Relaxed structures from a DFT study of ZnEt2 adsorbed on Si0.5Ge0.5(100)-(2×1), with one H on each dimer atom

They can include metastable forms and reference structures, such as a clean host or a free molecule. Learned potentials proposed many of the starting structures, and made any amorphous part.

A slab (C4Ge28H34Si28Zn), relaxed in r2SCAN+rVV10 with the first 32 atoms held:
95
Lattice="11.0667 0 0 0 11.0667 0 0 0 35" pbc="T T F"
H 3.598 0.842 5.015
H 9.121 0.841 5.006
H 4.704 1.916 5.021
H 10.257 1.954 5.036
H 0.807 3.582 5.037
H 6.372 3.599 5.017
H 1.93 4.685 5.029
H 7.483 4.721 5.046
H 9.133 6.326 5.044
H 3.584 6.371 5
H 4.724 7.489 5.036
H 10.237 7.505 5.044
H 0.831 9.102 5.049
H 6.342 9.119 5.042
H 1.928 10.234 5.017
H 7.467 10.225 5.018
Ge 2.767 0 5.959
Ge 8.3 0 5.959
Si 0 2.767 5.959
Ge 5.533 2.767 5.959
Ge 2.767 5.533 5.959
Si 8.3 5.533 5.959
Si 0 8.3 5.959
Si 5.533 8.3 5.959
Si 1.383 1.383 7.343
Ge 6.917 1.383 7.343
Si 4.15 4.15 7.343
Ge 9.683 4.15 7.343
Si 1.383 6.917 7.343
Si 6.917 6.917 7.343
Ge 4.15 9.683 7.343
Ge 9.683 9.683 7.343
Si 2.723 2.807 8.675
Si 0.052 5.51 8.702
Ge 5.533 5.533 8.721
Ge 2.753 8.278 8.742
Si 8.259 8.302 8.688
Si 5.548 11.048 8.714
Ge 11.065 0.046 8.761
Ge 8.333 2.741 8.787
Ge 4.116 1.385 9.985
Ge 9.668 6.896 9.983
Si 1.367 4.127 10.138
Si 6.934 4.163 10.06
Si 1.396 9.702 10.057
Si 9.718 1.401 10.23
Ge 4.16 6.917 10.221
Ge 6.906 9.668 10.165
Ge 5.532 2.776 11.364
Si 8.286 5.54 11.355
Ge 11.056 8.319 11.36
Si 2.767 11.06 11.359
Si 0.038 2.765 11.588
Ge 2.727 5.49 11.62
Si 5.535 8.306 11.633
Ge 8.341 11.061 11.628
Si 1.456 1.286 12.833
Si 6.989 6.84 12.828
Si 4.081 9.772 12.833
Ge 6.832 1.44 12.925
Ge 9.63 4.234 12.863
Ge 1.29 6.987 12.935
Si 9.782 9.61 12.897
Ge 4.227 4.08 12.953
Si 5.008 0.445 14.105
Ge 3.275 2.166 14.14
Si 6.072 5.085 14.103
Si 10.508 6.069 14.123
Ge 8.784 7.798 14.108
Ge 2.268 8.879 14.125
Si 0.506 10.582 14.067
Ge 7.767 3.324 14.161
H 5.355 0.037 15.498
H 5.756 5.518 15.491
H 10.83 5.693 15.537
H 8.363 8.163 15.539
H 0.145 10.963 15.46
H 10.865 2.389 15.623
H 2.857 2.504 15.589
H 8.148 2.975 15.606
H 3.166 5.705 15.58
H 2.671 8.555 15.57
Zn 1.367 4.169 16.475
C 0.003 2.803 16.62
C 2.765 5.502 16.582
H 10.136 3.282 16.933
H 2.318 6.446 16.914
H 4.387 4.171 17.204
H 1.293 1.172 17.302
C 3.895 5.091 17.533
C 0.371 1.682 17.596
H 4.673 5.858 17.611
H 10.658 0.916 17.664
H 3.523 4.909 18.544
H 0.53 2.067 18.607

A slab (C4Ge28H34Si28Zn), relaxed in r2SCAN+rVV10 with the first 32 atoms held:
95
Lattice="11.0667 0 0 0 11.0667 0 0 0 35" pbc="T T F"
H 3.598 0.842 5.015
H 9.121 0.841 5.006
H 4.704 1.916 5.021
H 10.257 1.954 5.036
H 0.807 3.582 5.037
H 6.372 3.599 5.017
H 1.93 4.685 5.029
H 7.483 4.721 5.046
H 9.133 6.326 5.044
H 3.584 6.371 5
H 4.724 7.489 5.036
H 10.237 7.505 5.044
H 0.831 9.102 5.049
H 6.342 9.119 5.042
H 1.928 10.234 5.017
H 7.467 10.225 5.018
Ge 2.767 0 5.959
Ge 8.3 0 5.959
Si 0 2.767 5.959
Ge 5.533 2.767 5.959
Ge 2.767 5.533 5.959
Si 8.3 5.533 5.959
Si 0 8.3 5.959
Si 5.533 8.3 5.959
Si 1.383 1.383 7.343
Ge 6.917 1.383 7.343
Si 4.15 4.15 7.343
Ge 9.683 4.15 7.343
Si 1.383 6.917 7.343
Si 6.917 6.917 7.343
Ge 4.15 9.683 7.343
Ge 9.683 9.683 7.343
Si 2.723 2.808 8.674
Si 0.051 5.511 8.702
Ge 5.534 5.533 8.721
Ge 2.753 8.278 8.742
Si 8.259 8.302 8.688
Si 5.548 11.048 8.714
Ge 11.064 0.046 8.761
Ge 8.332 2.741 8.787
Ge 4.116 1.387 9.984
Ge 9.665 6.895 9.985
Si 1.366 4.127 10.138
Si 6.934 4.163 10.062
Si 1.395 9.702 10.056
Si 9.717 1.401 10.23
Ge 4.16 6.917 10.221
Ge 6.906 9.666 10.165
Ge 5.532 2.778 11.365
Si 8.282 5.541 11.36
Ge 11.055 8.317 11.359
Si 2.766 11.063 11.354
Si 0.036 2.766 11.588
Ge 2.727 5.49 11.62
Si 5.537 8.304 11.633
Ge 8.341 11.061 11.628
Si 1.454 1.286 12.831
Si 6.985 6.838 12.839
Si 4.082 9.775 12.823
Ge 6.832 1.44 12.926
Ge 9.63 4.235 12.864
Ge 1.289 6.987 12.935
Si 9.78 9.607 12.896
Ge 4.226 4.08 12.954
Si 5.008 0.444 14.102
Ge 3.274 2.164 14.136
Si 6.067 5.08 14.116
Si 10.509 6.067 14.128
Ge 8.786 7.796 14.112
Ge 2.271 8.884 14.114
Si 0.505 10.579 14.063
Ge 7.769 3.323 14.164
H 5.351 0.032 15.495
H 5.737 5.499 15.508
H 10.83 5.682 15.54
H 8.369 8.165 15.544
H 0.146 10.955 15.457
H 2.861 2.504 15.586
H 8.158 2.972 15.607
H 2.888 5.956 15.595
H 2.688 8.575 15.556
H 10.887 2.335 15.651
Zn 1.382 4.129 16.491
C 0.042 2.741 16.647
C 2.696 5.546 16.596
H 3.649 5.116 16.923
H 10.175 3.201 16.989
H 1.337 7.141 17.227
H 1.373 1.121 17.277
C 0.453 1.615 17.602
C 2.265 6.663 17.553
H 3.018 7.454 17.638
H 10.753 0.837 17.682
H 0.634 1.991 18.612
H 2.088 6.282 18.562

A slab (C4Ge28H34Si28Zn), relaxed in r2SCAN+rVV10 with the first 32 atoms held:
95
Lattice="11.0667 0 0 0 11.0667 0 0 0 35" pbc="T T F"
H 3.598 0.842 5.015
H 9.121 0.841 5.006
H 4.704 1.916 5.021
H 10.257 1.954 5.036
H 0.807 3.582 5.037
H 6.372 3.599 5.017
H 1.93 4.685 5.029
H 7.483 4.721 5.046
H 9.133 6.326 5.044
H 3.584 6.371 5
H 4.724 7.489 5.036
H 10.237 7.505 5.044
H 0.831 9.102 5.049
H 6.342 9.119 5.042
H 1.928 10.234 5.017
H 7.467 10.225 5.018
Ge 2.767 0 5.959
Ge 8.3 0 5.959
Si 0 2.767 5.959
Ge 5.533 2.767 5.959
Ge 2.767 5.533 5.959
Si 8.3 5.533 5.959
Si 0 8.3 5.959
Si 5.533 8.3 5.959
Si 1.383 1.383 7.343
Ge 6.917 1.383 7.343
Si 4.15 4.15 7.343
Ge 9.683 4.15 7.343
Si 1.383 6.917 7.343
Si 6.917 6.917 7.343
Ge 4.15 9.683 7.343
Ge 9.683 9.683 7.343
Si 2.724 2.806 8.675
Si 0.05 5.513 8.704
Ge 5.535 5.532 8.72
Ge 2.752 8.279 8.742
Si 8.259 8.303 8.689
Si 5.55 11.047 8.715
Ge 11.062 0.048 8.759
Ge 8.334 2.739 8.787
Ge 4.119 1.385 9.985
Ge 9.665 6.9 9.988
Si 1.365 4.125 10.135
Si 6.936 4.162 10.059
Si 1.392 9.706 10.053
Si 9.716 1.399 10.233
Ge 4.164 6.919 10.216
Ge 6.91 9.669 10.17
Ge 5.54 2.774 11.364
Si 8.282 5.539 11.359
Ge 11.048 8.332 11.36
Si 2.764 11.06 11.353
Si 0.036 2.763 11.587
Ge 2.73 5.49 11.606
Si 5.54 8.306 11.633
Ge 8.344 11.061 11.643
Si 1.462 1.29 12.83
Si 6.99 6.841 12.838
Si 4.084 9.775 12.822
Ge 6.828 1.435 12.94
Ge 4.223 4.075 12.939
Ge 9.636 4.238 12.862
Ge 1.286 6.985 12.909
Si 9.778 9.607 12.924
Si 4.989 0.45 14.103
Ge 3.267 2.178 14.146
Si 6.052 5.089 14.107
Si 10.53 6.061 14.127
Ge 8.796 7.777 14.122
Ge 2.281 8.861 14.11
Si 0.529 10.574 14.061
Ge 7.761 3.338 14.155
H 5.317 0.017 15.489
H 5.712 5.497 15.502
H 10.888 5.696 15.524
H 7.958 10.935 15.548
H 0.209 10.974 15.47
H 2.865 2.525 15.584
H 8.161 3.003 15.612
H 8.363 8.123 15.552
H 2.675 8.524 15.557
H 0.203 3.231 15.675
Zn 9.724 1.413 16.487
C 8.363 0.038 16.555
C 11.057 2.804 16.664
H 8.845 10.162 16.838
H 0.929 2.342 16.99
H 6.708 1.286 17.256
H 9.72 4.401 17.339
C 7.231 0.366 17.534
C 10.648 3.909 17.644
H 6.477 10.639 17.579
H 0.343 4.691 17.73
H 7.606 0.508 18.55
H 10.481 3.512 18.648

A slab (C4Ge28H34Si28Zn), relaxed in r2SCAN+rVV10 with the first 32 atoms held:
95
Lattice="11.0667 0 0 0 11.0667 0 0 0 35" pbc="T T F"
H 3.598 0.842 5.015
H 9.121 0.841 5.006
H 4.704 1.916 5.021
H 10.257 1.954 5.036
H 0.807 3.582 5.037
H 6.372 3.599 5.017
H 1.93 4.685 5.029
H 7.483 4.721 5.046
H 9.133 6.326 5.044
H 3.584 6.371 5
H 4.724 7.489 5.036
H 10.237 7.505 5.044
H 0.831 9.102 5.049
H 6.342 9.119 5.042
H 1.928 10.234 5.017
H 7.467 10.225 5.018
Ge 2.767 0 5.959
Ge 8.3 0 5.959
Si 0 2.767 5.959
Ge 5.533 2.767 5.959
Ge 2.767 5.533 5.959
Si 8.3 5.533 5.959
Si 0 8.3 5.959
Si 5.533 8.3 5.959
Si 1.383 1.383 7.343
Ge 6.917 1.383 7.343
Si 4.15 4.15 7.343
Ge 9.683 4.15 7.343
Si 1.383 6.917 7.343
Si 6.917 6.917 7.343
Ge 4.15 9.683 7.343
Ge 9.683 9.683 7.343
Si 2.749 2.797 8.673
Si 0.031 5.519 8.701
Ge 5.527 5.539 8.722
Ge 2.752 8.28 8.74
Si 8.267 8.283 8.689
Si 5.544 11.064 8.715
Ge 11.061 0.047 8.76
Ge 8.335 2.737 8.79
Ge 4.155 1.414 10.038
Ge 9.639 6.872 10.035
Si 1.368 4.123 10.078
Si 6.932 4.166 10.055
Si 1.396 9.705 10.055
Ge 6.907 9.665 10.121
Si 9.714 1.394 10.236
Ge 4.156 6.925 10.225
Ge 5.585 2.829 11.448
Si 8.235 5.498 11.425
Ge 11.047 8.325 11.363
Si 2.774 11.064 11.356
Si 0.069 2.78 11.537
Ge 2.689 5.478 11.569
Si 5.55 8.339 11.605
Ge 8.316 11.03 11.606
Si 1.456 1.294 12.81
Ge 9.665 4.192 12.847
Si 4.088 9.783 12.83
Ge 4.174 4.121 12.947
Si 6.952 6.872 12.851
Ge 1.286 6.983 12.915
Si 9.772 9.611 12.905
Ge 6.871 1.414 12.963
Si 4.994 0.466 14.113
Ge 3.25 2.188 14.141
Si 10.522 6.038 14.117
Ge 8.796 7.779 14.118
Ge 2.264 8.88 14.105
Si 0.51 10.592 14.058
Si 5.387 5.748 14.21
H 9.639 1.481 14.326
Ge 8.545 2.582 14.312
H 4.386 6.81 14.544
H 5.321 0.052 15.512
H 10.849 5.644 15.525
H 0.194 10.981 15.464
H 2.813 2.507 15.583
H 8.393 8.145 15.558
H 2.655 8.542 15.554
H 6.243 4.009 15.703
C 5.991 5.065 15.87
H 6.915 5.584 16.154
Zn 8.379 3.389 16.527
H 4.017 4.679 16.7
C 4.944 5.186 16.978
H 4.7 6.231 17.172
H 5.3 4.743 17.911
C 8.492 4.004 18.363
H 8.238 5.069 18.371
H 10.656 4.292 18.467
H 7.707 3.5 18.938
H 10.126 2.716 19.036
C 9.861 3.775 19.01
H 9.887 4.139 20.041

A slab (C4Ge28H34Si28Zn), relaxed in r2SCAN+rVV10 with the first 32 atoms held:
95
Lattice="11.0667 0 0 0 11.0667 0 0 0 35" pbc="T T F"
H 3.598 0.842 5.015
H 9.121 0.841 5.006
H 4.704 1.916 5.021
H 10.257 1.954 5.036
H 0.807 3.582 5.037
H 6.372 3.599 5.017
H 1.93 4.685 5.029
H 7.483 4.721 5.046
H 9.133 6.326 5.044
H 3.584 6.371 5
H 4.724 7.489 5.036
H 10.237 7.505 5.044
H 0.831 9.102 5.049
H 6.342 9.119 5.042
H 1.928 10.234 5.017
H 7.467 10.225 5.018
Ge 2.767 0 5.959
Ge 8.3 0 5.959
Si 0 2.767 5.959
Ge 5.533 2.767 5.959
Ge 2.767 5.533 5.959
Si 8.3 5.533 5.959
Si 0 8.3 5.959
Si 5.533 8.3 5.959
Si 1.383 1.383 7.343
Ge 6.917 1.383 7.343
Si 4.15 4.15 7.343
Ge 9.683 4.15 7.343
Si 1.383 6.917 7.343
Si 6.917 6.917 7.343
Ge 4.15 9.683 7.343
Ge 9.683 9.683 7.343
Si 2.745 2.798 8.674
Si 0.028 5.519 8.702
Ge 5.529 5.54 8.723
Ge 2.755 8.281 8.739
Si 8.267 8.277 8.688
Si 5.544 11.06 8.715
Ge 11.062 0.05 8.76
Ge 8.335 2.741 8.789
Ge 4.154 1.413 10.032
Ge 9.637 6.868 10.041
Si 1.401 9.709 10.05
Si 1.358 4.122 10.081
Si 6.936 4.173 10.058
Ge 6.904 9.651 10.12
Si 9.713 1.399 10.235
Ge 4.157 6.925 10.226
Si 2.776 0 11.357
Ge 5.585 2.828 11.434
Si 8.232 5.501 11.445
Ge 11.054 8.328 11.352
Si 0.06 2.784 11.552
Ge 2.683 5.481 11.561
Si 5.55 8.329 11.62
Ge 8.314 11.025 11.585
Si 1.461 1.299 12.814
Si 4.09 9.785 12.833
Ge 6.879 1.411 12.934
Ge 4.171 4.122 12.926
Ge 9.667 4.209 12.881
Si 6.954 6.869 12.885
Ge 1.288 6.99 12.909
Si 9.78 9.622 12.882
Si 5.007 0.474 14.101
Ge 3.261 2.195 14.137
Si 10.53 6.066 14.133
Ge 8.809 7.812 14.113
Ge 2.264 8.884 14.103
Si 0.51 10.596 14.052
Si 5.379 5.721 14.224
H 9.643 1.457 14.265
Ge 8.55 2.561 14.303
H 4.4 6.799 14.57
H 5.346 0.071 15.502
H 10.87 5.69 15.539
H 8.431 8.226 15.545
H 0.183 10.978 15.458
H 2.838 2.523 15.581
H 6.178 3.891 15.649
H 2.65 8.543 15.553
C 5.881 4.927 15.866
H 7.914 5.638 16.178
H 4.946 4.843 16.432
Zn 7.931 2.685 16.579
C 6.943 5.658 16.681
H 6.683 6.709 16.821
H 7.069 5.218 17.674
H 5.315 1.837 18.018
C 7.385 2.424 18.423
H 5.5 3.531 18.443
H 7.745 1.43 18.711
C 5.875 2.527 18.654
H 7.924 3.136 19.056
H 5.611 2.298 19.691

A slab (C4Ge28H34Si28Zn), relaxed in r2SCAN+rVV10 with the first 32 atoms held:
95
Lattice="11.0667 0 0 0 11.0667 0 0 0 35" pbc="T T F"
H 3.598 0.842 5.015
H 9.121 0.841 5.006
H 4.704 1.916 5.021
H 10.257 1.954 5.036
H 0.807 3.582 5.037
H 6.372 3.599 5.017
H 1.93 4.685 5.029
H 7.483 4.721 5.046
H 9.133 6.326 5.044
H 3.584 6.371 5
H 4.724 7.489 5.036
H 10.237 7.505 5.044
H 0.831 9.102 5.049
H 6.342 9.119 5.042
H 1.928 10.234 5.017
H 7.467 10.225 5.018
Ge 2.767 0 5.959
Ge 8.3 0 5.959
Si 0 2.767 5.959
Ge 5.533 2.767 5.959
Ge 2.767 5.533 5.959
Si 8.3 5.533 5.959
Si 0 8.3 5.959
Si 5.533 8.3 5.959
Si 1.383 1.383 7.343
Ge 6.917 1.383 7.343
Si 4.15 4.15 7.343
Ge 9.683 4.15 7.343
Si 1.383 6.917 7.343
Si 6.917 6.917 7.343
Ge 4.15 9.683 7.343
Ge 9.683 9.683 7.343
Si 2.743 2.8 8.676
Si 0.033 5.518 8.706
Ge 5.528 5.539 8.722
Ge 2.752 8.28 8.74
Si 8.268 8.277 8.687
Si 5.542 11.065 8.71
Ge 11.062 0.049 8.76
Ge 8.336 2.739 8.79
Ge 4.15 1.413 10.031
Ge 9.638 6.867 10.041
Si 1.366 4.125 10.095
Si 6.935 4.169 10.055
Si 1.397 9.707 10.054
Ge 6.907 9.663 10.107
Si 9.717 1.397 10.236
Ge 4.155 6.923 10.224
Si 2.77 0.002 11.357
Ge 5.587 2.819 11.431
Si 8.227 5.502 11.438
Ge 11.053 8.322 11.36
Si 0.057 2.784 11.558
Ge 2.704 5.473 11.585
Si 5.546 8.35 11.592
Ge 8.32 11.02 11.586
Si 1.46 1.301 12.82
Si 6.944 6.9 12.845
Si 4.083 9.782 12.827
Ge 6.874 1.398 12.928
Ge 9.649 4.201 12.882
Ge 1.287 6.98 12.917
Si 9.779 9.615 12.894
Ge 4.207 4.109 12.954
Si 5.008 0.459 14.1
Ge 3.268 2.184 14.146
Si 10.519 6.054 14.132
Ge 8.796 7.796 14.112
Ge 2.263 8.879 14.105
Si 0.511 10.595 14.058
Si 5.399 5.762 14.209
Ge 8.503 2.577 14.314
H 9.601 1.478 14.352
H 4.343 6.776 14.518
H 5.353 0.049 15.498
H 10.852 5.68 15.54
H 0.186 10.977 15.464
H 2.845 2.509 15.591
H 8.401 8.177 15.551
H 2.658 8.547 15.554
H 7.189 5.074 15.746
C 6.112 5.24 15.888
H 5.667 4.28 16.181
Zn 7.843 2.873 16.563
H 6.291 7.259 16.678
C 5.879 6.292 16.974
H 4.812 6.434 17.156
H 6.35 6.003 17.916
H 5.671 1.363 18.177
C 7.327 2.773 18.43
H 7.203 0.592 18.551
H 6.701 3.639 18.669
C 6.588 1.471 18.761
H 8.229 2.867 19.042
H 6.307 1.422 19.817
